Relaxed structures: Imma SiB3(010) on R-3m RbHoO2(0001)

2 cells of SiB3(010) on 10 of RbHoO2(0001), with [001] along [1-100]; the film is strained by +3.1% and −3.7% in the plane and +0.4% along its normal. The learned potential PET-MAD placed the film on the substrate, for up to three pairs of terminations. DFT then relaxed up to 6 Å on each side of the interface, with the rest of the substrate held and the rest of the film rigid, and the same atoms of each slab alone.

The interface (192 B, 30 Ho, 60 O, 30 Rb and 64 Si atoms), relaxed in r2SCAN+rVV10:
376
Lattice="-5.1683 -2.9839 0 8.6138 -14.9195 0 0 0 60.48" pbc="T T F"
Rb 5.039 -14.997 6.738
Rb 3.316 -12.013 6.738
Rb 1.593 -9.029 6.738
Rb -0.129 -6.045 6.738
Rb -1.852 -3.061 6.738
O 6.823 -15.951 8.577
O 5.101 -12.967 8.577
O 3.378 -9.983 8.577
O 1.655 -6.999 8.577
O -0.068 -4.015 8.577
O 3.485 -15.888 8.686
O 1.762 -12.904 8.686
O 0.039 -9.92 8.686
O -1.683 -6.936 8.686
O -3.406 -3.952 8.686
Ho 6.896 -13.92 9.678
Ho 5.173 -10.936 9.678
Ho 3.45 -7.952 9.678
Ho 1.727 -4.968 9.678
Ho 0.004 -1.984 9.678
Ho 5.152 -16.916 9.823
Ho 3.429 -13.932 9.823
Ho 1.706 -10.948 9.823
Ho -0.016 -7.964 9.823
Ho -1.739 -4.98 9.823
O 8.575 -14.939 10.899
O 6.852 -11.955 10.899
O 5.129 -8.971 10.899
O 3.407 -5.987 10.899
O 1.684 -3.003 10.899
O 5.188 -14.904 10.951
O 3.466 -11.92 10.951
O 1.743 -8.936 10.951
O 0.02 -5.952 10.951
O -1.703 -2.969 10.951
Rb 3.446 -15.914 13.001
Rb 1.723 -12.93 13.001
Rb 5.168 -12.93 13.001
Rb 0 -9.946 13.001
Rb 3.446 -9.946 13.001
Rb -1.723 -6.962 13.001
Rb 1.723 -6.962 13.001
Rb -3.446 -3.979 13.001
Rb 0 -3.979 13.001
Rb -1.723 -0.995 13.001
O 3.446 -13.925 15.1
O 6.891 -13.925 15.1
O 1.723 -10.941 15.1
O 5.168 -10.941 15.1
O 0 -7.957 15.1
O 3.446 -7.957 15.1
O -1.723 -4.973 15.1
O 1.723 -4.973 15.1
O -3.445 -1.989 15.1
O 0 -1.989 15.1
Ho 5.168 -14.92 16.238
Ho 3.446 -11.936 16.238
Ho 6.891 -11.936 16.238
Ho 1.723 -8.952 16.238
Ho 5.168 -8.952 16.238
Ho 0 -5.968 16.238
Ho 3.445 -5.968 16.238
Ho -1.723 -2.984 16.238
Ho 1.723 -2.984 16.238
Ho 0 0 16.238
O 3.446 -15.914 17.376
O 1.723 -12.93 17.376
O 5.168 -12.93 17.376
O 0 -9.946 17.376
O 3.446 -9.946 17.376
O -1.723 -6.962 17.376
O 1.723 -6.962 17.376
O -3.446 -3.979 17.376
O 0 -3.979 17.376
O -1.723 -0.995 17.376
Rb 3.446 -13.925 19.475
Rb 6.891 -13.925 19.475
Rb 1.723 -10.941 19.475
Rb 5.168 -10.941 19.475
Rb 0 -7.957 19.475
Rb 3.446 -7.957 19.475
Rb -1.723 -4.973 19.475
Rb 1.723 -4.973 19.475
Rb -3.445 -1.989 19.475
Rb 0 -1.989 19.475
O 5.144 -14.927 21.535
O 3.428 -11.955 21.533
O 1.704 -8.962 21.522
O -0.018 -5.979 21.523
O -1.739 -2.996 21.522
O 3.486 -17.873 21.583
O 1.759 -14.902 21.596
O 0.045 -11.916 21.581
O -1.681 -8.922 21.581
O -3.398 -5.948 21.581
Ho 6.905 -15.903 22.645
Ho 3.461 -9.941 22.644
Ho 1.739 -6.95 22.638
Ho 0.021 -3.973 22.638
Ho 5.179 -12.926 22.67
Ho 3.438 -15.919 22.792
Ho 1.716 -12.934 22.795
Ho 0.001 -9.948 22.786
Ho -1.724 -6.964 22.789
Ho -3.442 -3.978 22.789
O 3.409 -7.977 23.721
O -0.032 -2.012 23.72
O 6.847 -13.958 23.759
O 5.119 -10.963 23.758
O 1.798 -10.899 23.84
O 0.073 -7.91 23.844
O 1.68 -4.999 23.753
O -3.366 -1.954 23.839
O 3.507 -13.885 23.866
O -1.642 -4.931 23.851
Rb 1.854 -8.835 25.721
Rb -1.518 -2.897 25.714
Rb 5.23 -14.923 25.779
Rb 3.537 -11.851 25.775
Rb 0.13 -5.916 25.772
Si 0.317 -10.998 28.209
Si -4.036 -3.473 28.206
Si 3.474 -8.952 28.963
Si -0.88 -1.419 28.978
Si 6.061 -14.799 29.417
Si 1.799 -7.407 29.363
Si 1.306 -12.494 29.644
Si -3.034 -4.968 29.635
B -0.098 -10.057 30.116
B -4.415 -2.577 30.13
B 4.596 -12.165 30.224
B 3.719 -10.6 30.161
B 0.265 -4.651 30.219
B -0.608 -3.095 30.166
B 3.307 -16.021 30.327
B -0.984 -8.581 30.325
B 4.944 -15.934 30.631
B 2.941 -12.1 30.62
B 0.653 -8.487 30.608
B -1.383 -4.61 30.61
B 7.643 -14.445 30.685
B 5.39 -10.748 30.702
B 3.336 -6.994 30.665
B 1.073 -3.251 30.693
B 3.764 -14.899 31.54
B 4.05 -13.203 31.522
B 0.996 -9.999 31.546
B -0.531 -7.436 31.517
B -0.259 -5.731 31.494
B 1.405 -4.799 31.546
B 7.302 -12.884 31.579
B 5.711 -12.274 31.574
B 2.598 -10.618 31.568
B 4.256 -9.688 31.619
B 4.527 -7.989 31.603
B 2.998 -5.422 31.558
B -1.716 -3.142 31.578
B -3.317 -2.528 31.558
B -0.055 -2.213 31.63
B 0.216 -0.52 31.617
B 4.914 -15.944 32.434
B 2.946 -12.142 32.437
B 0.614 -8.486 32.417
B -1.362 -4.677 32.428
B 7.707 -14.376 32.486
B 5.35 -10.793 32.497
B 3.402 -6.915 32.469
B 1.045 -3.327 32.49
B 4.197 -17.441 32.983
B 3.243 -15.846 32.979
B 4.607 -12.28 32.975
B 3.689 -10.658 32.989
B -0.106 -9.984 32.972
B -1.06 -8.382 32.963
B 0.302 -4.819 32.961
B -0.615 -3.199 32.99
Si 6.307 -15.149 33.549
Si 2.004 -7.689 33.541
Si 1.563 -12.957 33.553
Si -2.74 -5.496 33.55
Si 3.049 -14.8 34.71
Si 4.833 -13.325 34.712
Si 0.707 -10.743 34.711
Si 2.865 -9.917 34.71
Si -1.258 -7.341 34.71
Si 0.526 -5.865 34.712
Si -3.6 -3.283 34.711
Si -1.442 -2.457 34.71
Si 6.336 -15.168 35.882
Si 1.546 -12.954 35.886
Si 2.029 -7.708 35.882
Si -2.761 -5.494 35.886
B 3.275 -15.854 36.439
B 4.608 -12.266 36.436
B 3.671 -10.64 36.439
B -0.097 -10.02 36.44
B -1.032 -8.395 36.439
B 0.301 -4.806 36.436
B -0.636 -3.181 36.439
B -4.404 -2.56 36.44
B 7.733 -14.363 36.949
B 5.316 -10.773 36.948
B 3.426 -6.904 36.949
B 1.009 -3.313 36.948
B 4.928 -15.978 36.989
B 2.956 -12.143 36.986
B 0.621 -8.518 36.989
B -1.351 -4.683 36.986
B 7.332 -12.873 37.842
B 5.718 -12.267 37.838
B 4.227 -9.688 37.844
B 4.516 -7.991 37.846
B 3.025 -5.413 37.842
B 1.411 -4.808 37.838
B -0.08 -2.229 37.844
B 0.209 -0.531 37.846
B 3.799 -14.91 37.872
B 4.085 -13.213 37.869
B 2.593 -10.636 37.877
B 0.98 -10.029 37.877
B -0.508 -7.45 37.872
B -0.222 -5.753 37.869
B -1.714 -3.176 37.877
B -3.327 -2.57 37.877
B 7.698 -14.381 38.733
B 5.353 -10.759 38.728
B 3.391 -6.921 38.733
B 1.046 -3.299 38.728
B 4.887 -15.996 38.769
B 2.996 -12.128 38.769
B 0.58 -8.536 38.769
B -1.311 -4.668 38.769
B 3.243 -15.861 39.279
B 4.639 -12.26 39.276
B 3.703 -10.635 39.277
B -0.128 -10.029 39.28
B -1.064 -8.401 39.279
B 0.332 -4.801 39.276
B -0.604 -3.175 39.277
B -4.435 -2.569 39.28
Si 6.285 -15.193 39.833
Si 1.59 -12.925 39.83
Si 1.979 -7.733 39.833
Si -2.717 -5.465 39.83
Si 2.434 -15.139 41.005
Si 5.444 -12.981 41.006
Si 0.095 -11.087 41.006
Si 3.479 -9.579 41.005
Si -1.873 -7.679 41.005
Si 1.137 -5.521 41.006
Si -4.212 -3.627 41.006
Si -0.828 -2.119 41.005
Si 6.284 -15.192 42.181
Si 1.599 -12.93 42.177
Si 1.977 -7.732 42.181
Si -2.708 -5.47 42.177
B 3.24 -15.862 42.734
B 4.64 -12.258 42.735
B 3.706 -10.632 42.734
B -0.129 -10.028 42.731
B -1.066 -8.402 42.734
B 0.333 -4.798 42.735
B -0.601 -3.173 42.734
B -4.436 -2.568 42.731
B 4.885 -15.994 43.243
B 2.995 -12.125 43.244
B 0.578 -8.535 43.243
B -1.312 -4.666 43.244
B 7.693 -14.381 43.281
B 5.358 -10.756 43.283
B 3.386 -6.921 43.281
B 1.052 -3.297 43.283
B 3.797 -14.91 44.139
B 4.085 -13.213 44.141
B 2.594 -10.635 44.137
B 0.98 -10.029 44.132
B -0.51 -7.45 44.139
B -0.222 -5.753 44.141
B -1.713 -3.175 44.137
B -3.327 -2.57 44.132
B 7.33 -12.874 44.172
B 5.718 -12.267 44.172
B 4.229 -9.688 44.166
B 4.515 -7.991 44.164
B 3.023 -5.414 44.172
B 1.411 -4.808 44.172
B -0.078 -2.229 44.166
B 0.208 -0.531 44.164
B 4.922 -15.981 45.023
B 2.96 -12.143 45.027
B 0.615 -8.521 45.023
B -1.347 -4.683 45.027
B 7.733 -14.366 45.064
B 5.318 -10.774 45.063
B 3.427 -6.906 45.064
B 1.011 -3.314 45.063
B 3.273 -15.856 45.572
B 4.61 -12.267 45.575
B 3.674 -10.639 45.574
B -0.098 -10.023 45.571
B -1.034 -8.397 45.572
B 0.303 -4.807 45.575
B -0.633 -3.179 45.574
B -4.405 -2.563 45.571
Si 6.327 -15.163 46.125
Si 1.548 -12.955 46.128
Si 2.02 -7.703 46.125
Si -2.759 -5.495 46.128
Si 3.049 -14.8 47.3
Si 4.833 -13.325 47.301
Si 0.707 -10.743 47.3
Si 2.865 -9.917 47.3
Si -1.258 -7.341 47.3
Si 0.526 -5.865 47.301
Si -3.6 -3.283 47.3
Si -1.442 -2.457 47.3
Si 6.339 -15.175 48.453
Si 1.548 -12.951 48.456
Si 2.032 -7.715 48.453
Si -2.758 -5.491 48.456
B 3.293 -15.885 49.016
B 4.585 -12.242 49.018
B 3.659 -10.636 49.031
B -0.083 -10.027 49.037
B -1.014 -8.425 49.016
B 0.278 -4.782 49.018
B -0.648 -3.176 49.031
B -4.39 -2.567 49.037
B 7.735 -14.386 49.519
B 5.32 -10.758 49.514
B 3.428 -6.926 49.519
B 1.013 -3.298 49.514
B 4.946 -15.982 49.57
B 2.933 -12.132 49.573
B 0.639 -8.523 49.57
B -1.374 -4.673 49.573
B 3.798 -14.906 50.423
B 4.074 -13.219 50.429
B 7.319 -12.879 50.38
B 5.725 -12.269 50.371
B 4.224 -9.685 50.437
B 4.514 -8.001 50.448
B -0.509 -7.446 50.423
B -0.233 -5.759 50.429
B 3.012 -5.42 50.38
B 1.418 -4.809 50.371
B -0.083 -2.225 50.437
B 0.207 -0.541 50.448
B 2.597 -10.626 50.493
B 0.993 -10.023 50.493
B -1.71 -3.166 50.493
B -3.314 -2.563 50.493
B 7.65 -14.386 51.296
B 5.404 -10.753 51.294
B 3.343 -6.926 51.296
B 1.097 -3.294 51.294
B 4.904 -15.947 51.361
B 2.974 -12.159 51.373
B 0.597 -8.488 51.361
B -1.332 -4.7 51.373
B 4.093 -17.359 51.719
B 3.81 -10.771 51.717
B -0.214 -9.899 51.719
B -0.497 -3.311 51.717
B 3.224 -15.867 51.855
B 4.672 -12.277 51.862
B -1.083 -8.408 51.855
B 0.365 -4.817 51.862
Si 6.078 -14.805 52.412
Si 1.69 -13.116 52.448
Si 1.772 -7.345 52.412
Si -2.617 -5.656 52.448
Si 2.194 -15.048 53.433
Si -2.113 -7.588 53.433
Si 5.291 -13.154 53.728
Si 0.984 -5.694 53.728

The strained slab of Imma SiB3(010) alone (192 B and 64 Si atoms), relaxed in r2SCAN+rVV10:
256
Lattice="-5.1683 -2.9839 0 8.6138 -14.9195 0 0 0 40.32" pbc="T T F"
Si 0.392 -11.052 7.417
Si 3.326 -9.684 7.394
Si -4.036 -3.366 7.354
Si -0.903 -1.313 8.113
Si 6.044 -14.701 8.638
Si 1.375 -12.541 8.846
Si 2.331 -8.208 8.803
Si -3.064 -4.837 8.794
B 3.742 -10.624 9.283
B -0.058 -10.075 9.293
B -4.392 -2.545 9.321
B 4.659 -12.237 9.391
B -0.92 -8.579 9.432
B 0.216 -4.486 9.443
B -0.626 -2.982 9.362
B 3.336 -15.991 9.548
B 4.966 -15.892 9.834
B 2.998 -12.122 9.812
B 0.694 -8.541 9.788
B 3.418 -6.97 9.834
B -1.404 -4.529 9.782
B 7.657 -14.406 9.882
B 5.401 -10.758 9.855
B 1.079 -3.149 9.864
B -0.474 -7.413 10.627
B -0.232 -5.689 10.618
B 4.089 -13.188 10.739
B 2.639 -10.62 10.73
B 1.03 -10.015 10.739
B 3.043 -5.391 10.662
B 1.434 -4.746 10.665
B 3.786 -14.87 10.757
B 7.324 -12.847 10.785
B 5.735 -12.255 10.77
B 4.27 -9.688 10.757
B 4.552 -7.99 10.767
B -1.706 -3.086 10.787
B -3.305 -2.487 10.762
B -0.041 -2.151 10.837
B 0.232 -0.473 10.82
B 4.93 -15.91 11.635
B 2.979 -12.123 11.623
B 0.647 -8.469 11.589
B 3.424 -6.873 11.629
B -1.335 -4.646 11.595
B 7.726 -14.336 11.683
B 5.369 -10.761 11.659
B 1.076 -3.289 11.657
B -0.089 -9.96 12.139
B -1.028 -8.339 12.104
B 0.339 -4.796 12.11
B 4.212 -17.403 12.181
B 3.262 -15.818 12.179
B 4.637 -12.245 12.167
B 3.714 -10.629 12.157
B -0.579 -3.179 12.172
Si 6.326 -15.113 12.736
Si 1.581 -12.929 12.723
Si 2.032 -7.657 12.709
Si -2.703 -5.475 12.722
Si 3.073 -14.768 13.884
Si 4.857 -13.292 13.885
Si 0.731 -10.711 13.884
Si 2.889 -9.885 13.884
Si -1.234 -7.309 13.884
Si 0.55 -5.833 13.885
Si -3.576 -3.251 13.884
Si -1.418 -2.425 13.884
Si 6.36 -15.136 15.056
Si 1.57 -12.922 15.059
Si 2.053 -7.676 15.056
Si -2.737 -5.462 15.059
B 3.299 -15.822 15.613
B 4.632 -12.234 15.61
B 3.695 -10.608 15.613
B -0.074 -9.988 15.614
B -1.008 -8.362 15.613
B 0.325 -4.774 15.61
B -0.612 -3.148 15.613
B -4.38 -2.528 15.614
B 7.757 -14.331 16.122
B 5.34 -10.741 16.122
B 3.45 -6.872 16.122
B 1.033 -3.281 16.122
B 4.952 -15.946 16.162
B 2.98 -12.111 16.16
B 0.645 -8.486 16.162
B -1.327 -4.651 16.16
B 3.822 -14.878 17.045
B 4.108 -13.181 17.043
B 7.355 -12.841 17.016
B 5.742 -12.235 17.011
B 4.251 -9.656 17.018
B 4.539 -7.959 17.02
B -0.484 -7.418 17.045
B -0.198 -5.721 17.043
B 3.049 -5.381 17.016
B 1.435 -4.775 17.011
B -0.056 -2.196 17.018
B 0.233 -0.499 17.02
B 2.617 -10.604 17.051
B 1.004 -9.997 17.051
B -1.69 -3.144 17.051
B -3.303 -2.538 17.051
B 4.911 -15.964 17.942
B 7.722 -14.348 17.906
B 3.02 -12.096 17.942
B 5.376 -10.727 17.902
B 0.604 -8.504 17.942
B 3.415 -6.889 17.906
B -1.287 -4.636 17.942
B 1.069 -3.267 17.902
B 4.663 -12.228 18.449
B 0.356 -4.769 18.449
B 4.203 -17.457 18.454
B 3.267 -15.829 18.453
B 3.727 -10.602 18.451
B -0.104 -9.997 18.454
B -1.04 -8.369 18.453
B -0.58 -3.143 18.451
Si 6.309 -15.161 19.007
Si 1.613 -12.893 19.003
Si 2.002 -7.701 19.007
Si -2.694 -5.433 19.003
Si 2.458 -15.107 20.178
Si 5.468 -12.949 20.179
Si 0.119 -11.055 20.18
Si 3.503 -9.546 20.179
Si -1.849 -7.647 20.178
Si 1.161 -5.489 20.179
Si -4.188 -3.595 20.18
Si -0.804 -2.087 20.179
Si 6.308 -15.159 21.354
Si 1.623 -12.898 21.351
Si 2.001 -7.7 21.354
Si -2.684 -5.438 21.351
B 4.202 -17.455 21.905
B 3.264 -15.83 21.907
B 4.664 -12.226 21.908
B 3.73 -10.6 21.908
B -0.105 -9.996 21.905
B -1.043 -8.37 21.907
B 0.357 -4.766 21.908
B -0.577 -3.141 21.908
B 4.909 -15.962 22.417
B 3.019 -12.093 22.417
B 0.602 -8.503 22.417
B -1.288 -4.634 22.417
B 7.717 -14.349 22.454
B 5.382 -10.724 22.457
B 3.41 -6.889 22.454
B 1.075 -3.265 22.457
B 3.82 -14.878 23.313
B 4.109 -13.181 23.315
B 7.354 -12.841 23.345
B 5.742 -12.235 23.346
B 2.618 -10.603 23.31
B 1.004 -9.997 23.306
B 4.253 -9.656 23.34
B 4.539 -7.959 23.337
B -0.486 -7.418 23.313
B -0.198 -5.721 23.315
B 3.047 -5.382 23.345
B 1.435 -4.775 23.346
B -1.689 -3.143 23.31
B -3.303 -2.537 23.306
B -0.054 -2.196 23.34
B 0.232 -0.499 23.337
B 4.946 -15.949 24.196
B 7.757 -14.334 24.237
B 2.984 -12.111 24.201
B 5.341 -10.742 24.237
B 0.639 -8.489 24.196
B 3.45 -6.874 24.237
B -1.323 -4.651 24.201
B 1.034 -3.282 24.237
B 3.297 -15.824 24.746
B 4.634 -12.235 24.748
B 3.698 -10.607 24.747
B -0.075 -9.99 24.744
B -1.01 -8.364 24.746
B 0.327 -4.775 24.748
B -0.609 -3.147 24.747
B -4.381 -2.531 24.744
Si 6.351 -15.131 25.298
Si 1.572 -12.923 25.302
Si 2.044 -7.671 25.298
Si -2.735 -5.463 25.302
Si 3.073 -14.768 26.474
Si 4.857 -13.292 26.475
Si 0.731 -10.711 26.474
Si 2.889 -9.885 26.473
Si -1.234 -7.309 26.474
Si 0.55 -5.833 26.475
Si -3.576 -3.251 26.474
Si -1.418 -2.425 26.473
Si 6.363 -15.143 27.626
Si 1.572 -12.919 27.629
Si 2.056 -7.683 27.626
Si -2.735 -5.459 27.629
B 3.317 -15.853 28.19
B 4.609 -12.21 28.192
B 3.683 -10.604 28.204
B -0.059 -9.994 28.211
B -0.99 -8.393 28.19
B 0.302 -4.75 28.192
B -0.624 -3.144 28.204
B -4.366 -2.535 28.211
B 4.969 -15.95 28.744
B 7.759 -14.354 28.692
B 2.957 -12.1 28.746
B 5.344 -10.726 28.688
B 0.663 -8.491 28.744
B 3.452 -6.894 28.692
B -1.35 -4.641 28.746
B 1.037 -3.266 28.688
B 5.749 -12.236 29.545
B 1.442 -4.777 29.545
B 3.822 -14.874 29.597
B 4.098 -13.186 29.603
B 7.343 -12.847 29.554
B 4.248 -9.652 29.611
B 4.538 -7.969 29.622
B -0.485 -7.414 29.597
B -0.209 -5.727 29.603
B 3.036 -5.387 29.554
B -0.059 -2.193 29.611
B 0.231 -0.509 29.622
B 2.621 -10.594 29.667
B 1.017 -9.991 29.667
B -1.686 -3.134 29.667
B -3.29 -2.531 29.667
B 4.928 -15.915 30.535
B 7.674 -14.354 30.469
B 2.998 -12.127 30.547
B 5.428 -10.721 30.467
B 0.621 -8.456 30.535
B 3.367 -6.894 30.469
B -1.309 -4.668 30.547
B 1.121 -3.261 30.467
B 4.116 -17.327 30.893
B 3.833 -10.739 30.89
B -0.19 -9.867 30.893
B -0.473 -3.279 30.89
B 3.248 -15.835 31.029
B 4.696 -12.245 31.036
B -1.059 -8.376 31.029
B 0.389 -4.785 31.036
Si 6.102 -14.773 31.586
Si 1.714 -13.083 31.622
Si 1.795 -7.313 31.586
Si -2.593 -5.624 31.622
Si 2.218 -15.016 32.606
Si -2.089 -7.556 32.606
Si 5.315 -13.122 32.901
Si 1.008 -5.662 32.901
